Relaxed structures from a DFT study of an ordered monolayer of the phosphonic acid C6H6F9O3P (R-PO(OH)2 → RPO3H* + H*, R = 1H,1H,2H,2H-perfluorohexyl, H* on a surface anion) on bare α-Al2O3(0001)

They can include metastable forms, forms that only their symmetry keeps from distorting, and reference structures, such as a clean host or a free molecule. Many lattices were held, and may come from another functional. Learned potentials proposed many of the starting structures, and made any amorphous part.

A free molecule (6 C, 9 F, 6 H, 3 O and 1 P atoms), relaxed in rev-vdW-DF2:
25
pbc="F F F"
O 1.084 -1.152 -3.565
P -0.061 -0.023 -3.704
O -0.907 -0.147 -4.906
O 0.733 1.378 -3.587
C -0.863 -0.128 -2.093
C 0.109 0.015 -0.915
C -0.625 -0.068 0.408
F -1.32 -1.258 0.498
F -1.554 0.952 0.517
C 0.322 0.023 1.641
F 1.168 1.088 1.457
F 1.083 -1.119 1.672
C -0.371 0.207 3.031
F -1.462 -0.609 3.119
F -0.781 1.503 3.146
C 0.546 -0.107 4.258
F -0.07 0.312 5.386
F 1.73 0.538 4.146
F 0.777 -1.433 4.366
H 1.251 -1.603 -4.415
H 0.722 1.866 -4.433
H -1.383 -1.098 -2.064
H -1.628 0.664 -2.073
H 0.867 -0.782 -0.935
H 0.633 0.981 -0.957

A free molecule (6 C, 9 F, 6 H, 3 O and 1 P atoms), relaxed in rev-vdW-DF2:
25
pbc="F F F"
O -1.149 1.146 -3.623
P -0.177 -0.141 -3.62
O -0.867 -1.433 -3.819
O 0.952 0.192 -4.72
C 0.718 0.103 -2.075
C -0.204 -0.092 -0.867
C 0.565 0.039 0.431
F 1.542 -0.937 0.522
F 1.21 1.259 0.487
C -0.339 -0.079 1.694
F -1.148 1.03 1.736
F -1.141 -1.181 1.548
C 0.408 -0.212 3.061
F 0.878 -1.487 3.18
F 1.465 0.652 3.101
C -0.478 0.083 4.315
F 0.197 -0.286 5.427
F -1.635 -0.617 4.26
F -0.765 1.399 4.408
H -1.988 0.965 -4.088
H 0.936 -0.455 -5.451
H 1.54 -0.629 -2.066
H 1.162 1.111 -2.085
H -1.008 0.66 -0.863
H -0.672 -1.088 -0.893

A free molecule (6 C, 9 F, 6 H, 3 O and 1 P atoms), relaxed in rev-vdW-DF2:
25
pbc="F F F"
O -0.55 1.034 -3.883
P 0.236 -0.359 -3.622
O -0.571 -1.581 -3.765
O 1.483 -0.301 -4.638
C 0.954 -0.09 -1.987
C -0.113 -0.189 -0.892
C 0.499 -0.02 0.484
F 1.177 1.182 0.564
F 1.422 -1.02 0.735
C -0.552 -0.048 1.633
F -1.321 1.085 1.525
F -1.369 -1.132 1.444
C 0.023 -0.131 3.085
F 0.43 -1.412 3.322
F 1.097 0.702 3.209
C -0.992 0.255 4.21
F -2.154 -0.424 4.06
F -0.458 -0.063 5.411
F -1.253 1.579 4.196
H -1.384 0.885 -4.369
H 1.711 0.596 -4.946
H 1.456 0.89 -1.97
H 1.725 -0.866 -1.854
H -0.879 0.593 -1.018
H -0.617 -1.165 -0.934

A free molecule (6 C, 9 F, 6 H, 3 O and 1 P atoms), relaxed in rev-vdW-DF2:
25
pbc="F F F"
O 1.877 -0.362 -3.541
P 0.474 0.433 -3.574
O 0.647 1.892 -3.645
O -0.322 -0.254 -4.803
C -0.44 -0.164 -2.134
C 0.257 0.263 -0.836
C -0.52 -0.204 0.377
F -1.782 0.362 0.398
F -0.694 -1.575 0.339
C 0.175 0.144 1.728
F 0.575 1.455 1.684
F 1.299 -0.636 1.837
C -0.701 -0.044 3.01
F -1.42 -1.201 2.917
F -1.568 1.006 3.104
C 0.106 -0.106 4.348
F -0.76 -0.035 5.386
F 0.971 0.932 4.434
F 0.796 -1.262 4.449
H 1.862 -1.227 -3.991
H -0.466 0.379 -5.532
H -1.451 0.269 -2.194
H -0.538 -1.259 -2.195
H 1.271 -0.164 -0.775
H 0.351 1.358 -0.792

A slab (24 Al, 12 C, 18 F, 12 H, 42 O and 2 P atoms), relaxed in rev-vdW-DF2 with the first 15 atoms held:
110
Lattice="1.7966 12.4468 0 -4.4914 1.5559 0 0 0 36" pbc="T T F"
Al -4.49 1.556 1
Al -0.897 4.668 1
Al -1.796 9.335 1
O -1.574 0.59 1.137
O -3.192 2.625 1.137
O -0.621 3.009 1.137
O -2.472 5.258 1.137
O 0.401 5.737 1.137
O -1.519 7.677 1.137
O 1.121 8.369 1.137
O -0.498 10.404 1.137
O -2.417 12.344 1.137
Al -3.592 4.149 2.002
Al 0.001 7.261 2.002
Al -0.897 11.929 2.002
Al -1.798 2.073 2.295
Al -2.693 6.751 2.294
Al 0.901 9.848 2.306
O -0.225 1.624 3.31
O -2.199 3.661 3.298
O -3.89 5.59 3.296
O -1.12 6.291 3.281
O -3.085 8.339 3.298
O -0.27 8.717 3.294
O -2.003 10.958 3.313
O 0.498 11.45 3.299
O -1.175 13.386 3.31
Al -0.914 4.686 4.15
Al -1.773 9.333 4.219
Al 1.79 12.433 4.163
Al -3.622 4.164 4.629
Al 0.034 7.271 4.634
Al -0.906 11.907 4.668
O -1.381 0.492 5.531
O -3.404 2.557 5.518
O -2.305 5.139 5.473
O 0.232 5.591 5.453
O -1.486 7.908 5.462
O -3.155 9.817 5.514
O -0.651 10.291 5.542
O -2.441 12.567 5.503
O -0.649 3.214 5.566
Al -1.857 2.071 6.42
Al -2.636 6.795 6.374
Al 0.912 9.782 6.5
Al -4.473 1.564 6.735
Al -0.928 4.698 6.721
Al -1.762 9.364 6.9
O -1.296 6.225 7.522
O -2.954 1.156 7.601
O -2.961 8.202 7.625
O -3.856 5.759 7.708
O -2.128 10.951 7.714
O 0.594 11.366 7.71
O -0.401 1.627 7.778
O -2.124 3.618 7.78
O -0.242 8.851 7.754
Al -0.027 7.171 8.258
H -3.59 6.45 8.371
H -0.988 1.289 8.512
H 1.064 10.981 8.509
Al -1.039 12.114 8.542
H -1.551 3.372 8.567
Al -3.62 4.236 8.931
O -0.075 6.216 9.85
O -2.33 12.599 9.832
O -0.517 3.606 9.891
O 0.238 12.652 9.859
O -2.433 5.179 9.99
O -3.704 2.727 10.079
P -0.95 5.034 10.365
P 1.683 12.412 10.397
H -0.278 11.047 11.994
C -0.828 5.133 12.156
C 1.558 12.218 12.18
H -2.743 4.101 12.348
H 1.179 10.068 12.296
H -1.095 6.173 12.409
H 0.221 4.984 12.455
C 0.676 11.015 12.546
H -0.664 0.706 12.579
H -1.919 13.664 12.597
H -1.341 3.127 12.846
C -1.765 4.142 12.857
F -1.747 9.97 13.798
C 0.35 11.026 14.027
F 0.02 8.662 14.066
C -2.005 4.564 14.295
F -2.64 5.795 14.319
F -0.321 12.193 14.342
F -4.151 3.601 14.503
C -0.557 9.837 14.475
F 1.501 11.015 14.778
F -2.4 2.299 14.888
F -0.817 4.717 14.968
C -2.901 3.559 15.081
F -2.888 8.462 15.705
C -0.855 9.73 16.006
F -1.085 7.357 16.294
C -1.753 8.52 16.435
F -1.468 10.875 16.413
C -3.059 3.779 16.618
F 0.322 9.599 16.687
F -0.684 1.07 16.783
F -3.599 5.011 16.832
F -1.833 3.729 17.215
F -3.376 1.498 17.322
C -3.954 2.717 17.348
F -2.083 8.673 17.738
F -4.097 3.101 18.637

A slab (24 Al, 12 C, 18 F, 12 H, 42 O and 2 P atoms), relaxed in rev-vdW-DF2 with the first 15 atoms held:
110
Lattice="1.7966 12.4468 0 -4.4914 1.5559 0 0 0 36" pbc="T T F"
Al -4.49 1.556 1
Al -0.897 4.668 1
Al -1.796 9.335 1
O -1.574 0.59 1.137
O -3.192 2.625 1.137
O -0.621 3.009 1.137
O -2.472 5.258 1.137
O 0.401 5.737 1.137
O -1.519 7.677 1.137
O 1.121 8.369 1.137
O -0.498 10.404 1.137
O -2.417 12.344 1.137
Al -3.592 4.149 2.002
Al 0.001 7.261 2.002
Al -0.897 11.929 2.002
Al -1.795 2.075 2.301
Al -2.694 6.742 2.296
Al 0.9 9.855 2.296
O -0.216 1.629 3.3
O -2.194 3.672 3.31
O -3.871 5.606 3.312
O -1.111 6.284 3.296
O -3.093 8.324 3.294
O -0.285 8.711 3.291
O -2.011 10.963 3.296
O 0.503 11.453 3.294
O -1.179 13.385 3.312
Al -0.009 0.01 4.181
Al -0.899 4.671 4.196
Al -1.798 9.331 4.177
Al -3.576 4.162 4.642
Al -0.003 7.254 4.622
Al -0.893 11.935 4.641
O -3.167 9.796 5.448
O -3.38 2.521 5.509
O -0.61 3.213 5.508
O -2.262 5.177 5.528
O 0.192 5.634 5.54
O -1.51 7.872 5.498
O -0.669 10.304 5.487
O -2.44 12.557 5.509
O 0.426 12.918 5.526
Al -1.805 2.086 6.44
Al -2.721 6.78 6.44
Al 0.89 9.786 6.369
Al -0.851 4.622 6.815
Al -1.755 9.336 6.798
Al -2.625 13.96 6.782
O -2.898 8.227 7.642
O -0.211 8.928 7.604
O -2.229 10.919 7.593
H -1.474 11.543 7.634
O -2.908 1.094 7.663
O -0.416 1.511 7.73
O -2.022 3.568 7.655
O -3.786 5.757 7.69
O -1.184 6.237 7.833
O 0.611 11.483 7.867
Al -3.557 4.12 8.285
Al 0.184 7.404 8.347
H 1.028 10.904 8.548
H -1.83 6.16 8.57
Al -1.663 0.716 8.899
O -3.593 3.804 10.044
O 0.117 7.444 10.096
O 1.384 12.503 10.052
O -2.404 1.56 10.328
P -3.688 2.356 10.627
O -2.529 10.714 10.607
H -1.652 10.217 10.858
P 0.622 8.516 11.133
O -0.399 9.581 11.41
H -2.623 8.403 12.212
C -3.929 2.485 12.402
H 1.063 11.606 12.371
H -0.201 1.713 12.542
H -0.656 6.247 12.596
C -3.384 9.112 12.58
H -3 2.829 12.885
H -1.795 12.857 13.003
C -2.614 13.59 12.981
C -0.024 6.815 13.298
H -2.872 9.799 13.27
F -3.215 6.401 13.591
H -0.667 7.517 13.849
C 0.583 5.831 14.283
F -1.564 0.606 14.358
F -1.271 4.377 14.382
F -0.188 10.397 14.431
C 1.344 12.22 14.385
F -2.558 11.537 14.899
F -2.993 8.034 15.088
C 0.92 10.889 15.075
F -4.016 1.936 15.202
C -0.451 5.118 15.202
F -3.659 4.743 15.709
F -1.187 6.09 15.82
C 0.107 4.176 16.312
F -1.788 2.704 16.502
C 0.629 10.978 16.61
F 0.331 8.593 16.734
F -1.476 9.831 16.826
F -0.075 12.113 16.88
F -3.58 6.456 17.143
C -0.942 3.463 17.226
C -0.178 9.764 17.184
F -2.678 12.59 17.28
F -1.65 4.359 17.947
F -0.271 2.658 18.084
F -0.103 9.782 18.534

A slab (24 Al, 12 C, 18 F, 12 H, 42 O and 2 P atoms), relaxed in rev-vdW-DF2 with the first 15 atoms held:
110
Lattice="1.7966 12.4468 0 -4.4914 1.5559 0 0 0 36" pbc="T T F"
Al -4.49 1.556 1
Al -0.897 4.668 1
Al -1.796 9.335 1
O -1.574 0.59 1.137
O -3.192 2.625 1.137
O -0.621 3.009 1.137
O -2.472 5.258 1.137
O 0.401 5.737 1.137
O -1.519 7.677 1.137
O 1.121 8.369 1.137
O -0.498 10.404 1.137
O -2.417 12.344 1.137
Al -3.592 4.149 2.002
Al 0.001 7.261 2.002
Al -0.897 11.929 2.002
Al -1.798 2.082 2.291
Al -2.692 6.737 2.309
Al 0.899 9.853 2.297
O -0.228 1.638 3.274
O -2.189 3.678 3.294
O -3.871 5.607 3.301
O -1.099 6.29 3.318
O -3.084 8.334 3.32
O -0.268 8.716 3.319
O -2.013 10.947 3.306
O 0.491 11.438 3.287
O -1.2 13.372 3.283
Al -0.022 0.023 4.132
Al -0.891 4.659 4.206
Al -1.784 9.327 4.199
Al -3.582 4.161 4.639
Al -0.926 11.943 4.627
Al 0.023 7.234 4.659
O -3.373 2.498 5.417
O 0.399 12.911 5.448
O -0.603 3.238 5.513
O -2.283 5.168 5.515
O -1.486 7.905 5.518
O -3.155 9.827 5.544
O -2.471 12.515 5.505
O 0.256 5.6 5.561
O -0.723 10.332 5.555
Al 0.836 9.843 6.379
Al -1.806 2.077 6.462
Al -2.625 6.756 6.495
Al -0.003 0.018 6.67
Al -0.916 4.638 6.822
Al -1.756 9.318 6.847
O -2.997 1.132 7.53
O -0.432 1.501 7.549
O -2.05 3.543 7.639
O -1.261 6.188 7.675
O -2.921 8.227 7.693
O -0.172 8.906 7.665
O 0.6 11.371 7.728
O -3.874 5.637 7.891
O -2.038 10.919 7.954
Al -0.006 7.253 8.247
Al -3.601 3.822 8.335
H 1.158 11.111 8.517
Al -0.827 12.329 8.647
H -2.666 10.679 8.669
H -3.758 6.132 8.773
O -2.236 12.788 9.835
O -3.699 2.964 9.933
O 0.007 7.278 10.046
O 0.28 12.694 10.041
P -0.016 0.166 10.392
O -3.606 6.435 10.359
H -2.138 5.966 10.96
P 0.126 6.045 10.983
O -1.32 5.637 11.469
H -2.428 8.314 12.054
C -4.375 1.741 12.186
H -0.958 2.098 12.291
H -3.686 3.796 12.395
C -3.432 8.073 12.445
H -3.395 1.329 12.474
H 1.137 11.96 12.589
C -0.053 1.623 12.704
H 0.312 8.568 12.686
H -3.328 7.163 13.056
C 0.528 7.675 13.294
F -1.757 10.041 13.663
H -0.391 7.389 13.827
F -0.982 3.869 14.09
C -0.154 1.651 14.215
C -2.9 9.597 14.318
F -1.336 1.068 14.634
F -3.325 5.154 14.552
F 0.972 10.297 14.599
F -3.623 2.48 14.773
C -0.092 3.097 14.796
F -2.543 8.471 15.03
C 1.173 9.15 15.329
F -0.009 8.761 15.894
F -1.14 11.425 15.946
F -0.476 5.663 16.111
C -0.397 3.268 16.32
F -1.731 3.106 16.524
C -2.329 11.031 16.489
C -0.001 4.667 16.902
F 1.532 11.774 16.856
F 0.269 2.321 17.039
F -3.154 6.348 17.006
F -2.147 9.905 17.239
C -2.759 12.157 17.487
F -0.542 4.801 18.132
F 0.609 10.255 18.154
F -1.759 12.318 18.387

A slab (24 Al, 12 C, 18 F, 12 H, 42 O and 2 P atoms), relaxed in rev-vdW-DF2 with the first 15 atoms held:
110
Lattice="1.7966 12.4468 0 -4.4914 1.5559 0 0 0 36" pbc="T T F"
Al -4.49 1.556 1
Al -0.897 4.668 1
Al -1.796 9.335 1
O -1.574 0.59 1.137
O -3.192 2.625 1.137
O -0.621 3.009 1.137
O -2.472 5.258 1.137
O 0.401 5.737 1.137
O -1.519 7.677 1.137
O 1.121 8.369 1.137
O -0.498 10.404 1.137
O -2.417 12.344 1.137
Al -3.592 4.149 2.002
Al 0.001 7.261 2.002
Al -0.897 11.929 2.002
Al -1.794 2.075 2.294
Al -2.697 6.745 2.297
Al 0.9 9.851 2.31
O -0.217 1.611 3.289
O -2.201 3.66 3.282
O -3.889 5.598 3.274
O -1.121 6.304 3.29
O -3.088 8.343 3.303
O -0.284 8.717 3.311
O -2.005 10.956 3.318
O 0.506 11.447 3.321
O -1.167 13.38 3.311
Al -4.475 1.565 4.194
Al -0.91 4.671 4.152
Al -1.797 9.331 4.207
Al -3.602 4.154 4.618
Al -0.013 7.256 4.644
Al -0.871 11.925 4.649
O -2.295 5.145 5.441
O 0.223 5.612 5.449
O -3.412 2.531 5.523
O -0.639 3.18 5.469
O -3.211 9.828 5.523
O -2.4 12.571 5.489
O -1.364 0.497 5.553
O -1.517 7.915 5.559
O -0.675 10.274 5.556
Al -1.849 2.093 6.443
Al 0.958 9.895 6.404
Al -2.72 6.731 6.477
Al -0.896 4.633 6.7
Al -1.875 9.312 6.839
Al -2.674 13.982 6.832
O -2.913 1.099 7.643
O -1.978 3.511 7.611
O 0.595 4.245 7.601
O -1.344 6.145 7.559
O -2.996 8.217 7.716
O -2.226 10.864 7.667
O 0.626 11.302 7.678
O -0.213 1.556 7.917
O -0.348 8.773 7.961
Al -0.946 11.916 8.225
Al -3.332 4.325 8.261
Al -0.083 6.98 8.355
H 0.053 9.426 8.576
H -0.602 1.294 8.816
O -2.752 4.973 9.913
O -0.977 11.934 10.026
O -0.569 6.511 10.072
O -0.632 0.868 10.402
H 0.337 4.001 10.445
P -1.439 5.377 10.648
O -0.593 4.069 10.827
H -3.69 1.825 10.989
P -0.151 12.819 10.99
O -2.864 1.547 11.515
H 0.849 10.974 11.979
H -3.63 4.365 12.323
C -1.98 5.805 12.312
H -2.611 6.709 12.259
C 0.278 11.812 12.417
H -1.707 10.902 12.653
H -2.1 3.714 12.928
C -2.736 4.61 12.918
H -1.085 6.058 12.905
H 0.983 12.39 13.033
F -0.082 9.055 13.286
C -0.879 11.286 13.271
H -1.276 12.074 13.927
C -0.367 10.133 14.116
F -0.763 2.172 14.22
C -3.193 4.882 14.333
F 0.528 4.478 14.379
F -3.443 2.524 14.626
F -2.508 9.281 14.6
F 0.816 10.489 14.735
C -4.062 3.716 14.907
F -2.123 5.083 15.171
C -1.343 9.65 15.225
F -0.661 7.377 15.301
F -1.582 10.717 16.048
C -0.88 8.454 16.111
F -1.911 0.901 16.262
C 0.128 2.19 16.438
F -0.493 3.366 16.734
F -3.053 7.606 16.726
F 0.282 8.798 16.74
F 1.697 12.289 16.9
C -0.764 1.015 16.969
F -3.192 3.677 17.135
C -1.863 7.987 17.235
F -1.306 6.925 17.863
F -2.061 8.967 18.143
F -1.075 1.263 18.26

A slab (16 Al, 6 C, 9 F, 6 H, 27 O and 1 P atoms), relaxed in rev-vdW-DF2 with the first 10 atoms held:
65
Lattice="2.6948 7.7793 0 -4.4914 1.5559 0 0 0 36" pbc="T T F"
Al -4.49 1.556 1
Al -0.897 4.668 1
O -1.574 0.59 1.137
O -3.192 2.625 1.137
O -0.621 3.009 1.137
O -2.472 5.258 1.137
O 0.401 5.737 1.137
O -1.519 7.677 1.137
Al -3.592 4.149 2.002
Al 0.001 7.261 2.002
Al -1.796 2.076 2.298
Al -2.692 6.742 2.301
O -0.217 1.622 3.294
O -2.192 3.666 3.292
O 0.616 4.05 3.295
O -1.11 6.295 3.303
O 1.401 6.782 3.302
O -0.281 8.713 3.313
Al -0.009 0.005 4.183
Al -0.896 4.667 4.188
Al -3.587 4.147 4.621
Al 0.009 7.275 4.654
O -1.36 0.48 5.53
O -3.372 2.514 5.494
O -0.6 3.225 5.492
O -2.27 5.144 5.463
O 0.226 5.65 5.524
O -1.541 7.888 5.528
Al -1.787 2.116 6.43
Al -2.711 6.677 6.396
Al -4.397 1.538 6.779
Al -0.872 4.688 6.827
O -2.035 3.585 7.624
O -1.336 6.28 7.643
H -0.591 6.923 7.624
O -2.884 1.099 7.659
O -0.379 1.548 7.729
O 0.667 4.26 7.66
O 1.534 6.854 7.897
Al -3.529 4.208 8.277
H 1.965 6.261 8.553
Al -1.613 0.758 8.881
O -3.586 3.869 10.035
O 2.315 7.888 10.103
O -2.36 1.627 10.288
P -3.636 2.424 10.61
C -3.645 2.625 12.405
F 1.849 6.479 12.541
H -2.863 3.376 12.598
H 0.021 8.459 12.637
H -0.108 1.531 12.705
C -3.326 1.354 13.212
F -0.734 6.293 13.581
C -1.867 8.365 13.631
F 1.08 4.188 13.727
H -2.791 1.62 14.136
C -1.533 7.05 14.399
F 1.84 7.594 14.465
C -2.72 6.142 14.838
F -1.575 4.015 14.857
F -0.834 7.396 15.527
C -2.349 4.833 15.612
F 0.949 5.295 15.664
F -3.499 4.17 15.894
F -1.715 5.1 16.769

A slab (16 Al, 6 C, 9 F, 6 H, 27 O and 1 P atoms), relaxed in rev-vdW-DF2 with the first 10 atoms held:
65
Lattice="2.6948 7.7793 0 -4.4914 1.5559 0 0 0 36" pbc="T T F"
Al -4.49 1.556 1
Al -0.897 4.668 1
O -1.574 0.59 1.137
O -3.192 2.625 1.137
O -0.621 3.009 1.137
O -2.472 5.258 1.137
O 0.401 5.737 1.137
O -1.519 7.677 1.137
Al -3.592 4.149 2.002
Al 0.001 7.261 2.002
Al -1.796 2.076 2.298
Al -2.692 6.742 2.301
O -0.217 1.621 3.294
O -2.192 3.666 3.292
O 0.616 4.05 3.295
O -1.11 6.295 3.303
O 1.4 6.782 3.301
O -0.281 8.713 3.313
Al -0.009 0.004 4.182
Al -0.896 4.667 4.189
Al -3.587 4.147 4.62
Al 0.008 7.274 4.653
O -1.36 0.479 5.529
O -3.372 2.514 5.494
O -0.6 3.224 5.492
O -2.271 5.144 5.464
O 0.226 5.649 5.524
O -1.542 7.887 5.526
Al -1.787 2.114 6.429
Al -2.712 6.677 6.397
Al -4.398 1.536 6.778
Al -0.873 4.686 6.827
O -2.036 3.583 7.625
O -1.336 6.278 7.644
H -0.591 6.921 7.624
O -2.885 1.097 7.658
O -0.381 1.546 7.729
O 0.666 4.257 7.661
O 1.534 6.849 7.89
Al -3.53 4.205 8.277
H 1.966 6.259 8.549
Al -1.615 0.753 8.878
O -3.589 3.862 10.037
O 2.312 7.88 10.096
O -2.362 1.62 10.286
P -3.64 2.416 10.606
C -3.658 2.603 12.402
F 1.808 6.47 12.528
H -2.873 3.347 12.61
H -0.018 8.42 12.607
H -0.122 1.51 12.7
C -3.351 1.318 13.194
F -0.778 6.263 13.55
C -1.899 8.341 13.615
F 1.036 4.164 13.693
H -2.803 1.566 14.116
C -1.573 7.017 14.373
F 1.821 7.572 14.458
F -1.626 3.982 14.825
C -2.765 6.113 14.806
F -0.873 7.351 15.503
C -2.401 4.801 15.579
F 0.904 5.267 15.632
F -3.555 4.142 15.854
F -1.77 5.062 16.739

A slab (40 Al, 12 C, 18 F, 12 H, 66 O and 2 P atoms), relaxed in rev-vdW-DF2 with the first 25 atoms held:
150
Lattice="-9.881 7.7793 0 -2.6948 -7.7793 0 0 0 36" pbc="T T F"
Al -2.694 -7.779 1
Al -3.592 -3.111 1
Al -8.084 -1.556 1
Al -4.49 1.556 1
Al -8.982 3.112 1
O -5.887 -5.154 1.137
O -3.316 -4.77 1.137
O -7.807 -3.214 1.137
O -5.167 -2.522 1.137
O -2.294 -2.043 1.137
O -9.658 -0.966 1.137
O -6.786 -0.487 1.137
O -4.214 -0.102 1.137
O -1.574 0.59 1.137
O -11.277 1.069 1.137
O -8.705 1.453 1.137
O -6.065 2.146 1.137
O -10.557 3.702 1.137
O -7.684 4.181 1.137
O -9.604 6.121 1.137
Al -1.796 -5.186 2.002
Al -6.287 -3.63 2.002
Al -2.694 -0.518 2.002
Al -7.185 1.038 2.002
Al -8.084 5.705 2.002
Al -4.491 -5.706 2.3
Al -5.388 -1.033 2.298
Al -9.882 0.523 2.296
Al -6.286 3.63 2.299
Al -10.775 5.18 2.303
O -2.918 -6.151 3.29
O -4.887 -4.102 3.325
O -2.08 -3.736 3.338
O -6.554 -2.175 3.3
O -3.817 -1.507 3.323
O -1.306 -1.026 3.281
O -11.064 -0.629 3.268
O -8.306 0.089 3.27
O -5.779 0.573 3.291
O -2.985 0.931 3.29
O -10.276 2.124 3.309
O -7.466 2.503 3.313
O -4.702 3.18 3.3
O -9.187 4.718 3.309
O -6.685 5.212 3.294
Al -8.092 -1.528 4.146
Al -9.871 7.762 4.142
Al -3.595 -3.126 4.244
Al -4.488 1.563 4.193
Al -8.986 3.111 4.218
Al -6.271 -3.615 4.643
Al -2.714 -0.556 4.614
Al -7.191 1.08 4.626
Al -11.672 2.592 4.657
Al -8.069 5.691 4.651
O -9.462 -1.063 5.431
O -6.989 -0.567 5.403
O -1.38 0.414 5.398
O -11.449 0.947 5.446
O -7.798 -2.984 5.458
O -4.207 0.107 5.498
O -8.68 1.706 5.535
O -5.876 2.062 5.53
O -3.359 2.53 5.506
O -9.603 6.281 5.457
O -3.36 -4.55 5.555
O -4.957 -2.624 5.628
O -2.531 -2.167 5.573
O -10.356 3.624 5.553
O -7.866 4.052 5.603
Al -4.476 -5.853 6.289
Al -5.489 -0.961 6.327
Al -0.945 -2.588 6.421
Al -6.21 3.689 6.423
Al -9.862 0.54 6.486
Al -8.147 -1.56 6.725
Al -9.811 7.716 6.717
Al -4.472 1.582 6.846
Al -8.954 3.099 6.874
Al -3.556 -3.117 6.958
O -3.153 -6.261 7.505
O -6.533 -1.908 7.546
O -1.08 -1.174 7.555
O -10.993 -0.42 7.563
O -8.468 -0.026 7.559
O -2.907 1.19 7.634
O -6.567 5.088 7.644
O -5.561 0.401 7.651
O -10.104 2.024 7.671
O -4.897 3.129 7.689
O -2.026 -3.69 7.773
O -7.455 2.474 8.001
O -9.159 4.652 7.991
O -4.854 -3.967 8.126
O -3.698 -1.506 8.076
Al -11.698 2.355 8.268
Al -6.599 -3.408 8.406
Al -2.317 -0.288 8.375
Al -7.129 0.661 8.374
H -4.598 -4.809 8.565
H -4.531 -1.342 8.569
H -7.068 3.159 8.588
H -9.917 4.622 8.618
Al -7.867 6.029 8.613
O -1.542 0.1 9.944
O -11.894 1.461 9.851
O -9.174 6.628 9.936
O -7.043 -2.783 10.036
O -9.336 -1.597 10.01
O -7.186 -0.177 9.965
P -2.708 -7.632 10.319
P -7.865 -1.507 10.423
F -3.557 -4.489 11.257
H -9.09 0.364 11.915
C -2.716 -7.508 12.123
F -2.66 -2.152 12.248
C -7.854 -1.432 12.222
H -1.93 1.317 12.344
C -3.112 -4.975 12.475
F -1.731 -4.895 12.477
H -0.381 -0.697 12.504
H -11.552 0.38 12.452
F -8.645 2.769 12.545
H -8.362 -2.337 12.583
H -6.813 -1.487 12.568
F -6.527 1.073 12.577
C -3.593 -6.397 12.723
C -8.571 -0.162 12.734
F -4.953 -3.751 13.364
C -7.611 0.811 13.387
C -3.607 -3.954 13.547
C -2.878 -2.569 13.531
F -4.672 -0.983 13.481
H -9.329 -0.418 13.487
F -8.333 5.226 13.597
C -8.273 2.181 13.728
H -3.635 -6.544 13.812
F -6.227 3.416 13.838
F -1.67 -2.698 14.155
C -3.662 -1.428 14.257
F -2.822 -0.389 14.491
F -9.406 1.942 14.466
C -7.394 3.199 14.521
F -7.112 0.274 14.562
F -3.426 -4.483 14.799
C -8.042 4.601 14.764
F -4.159 -1.849 15.439
F -7.154 5.373 15.44
F -9.167 4.496 15.499
F -7.097 2.687 15.749
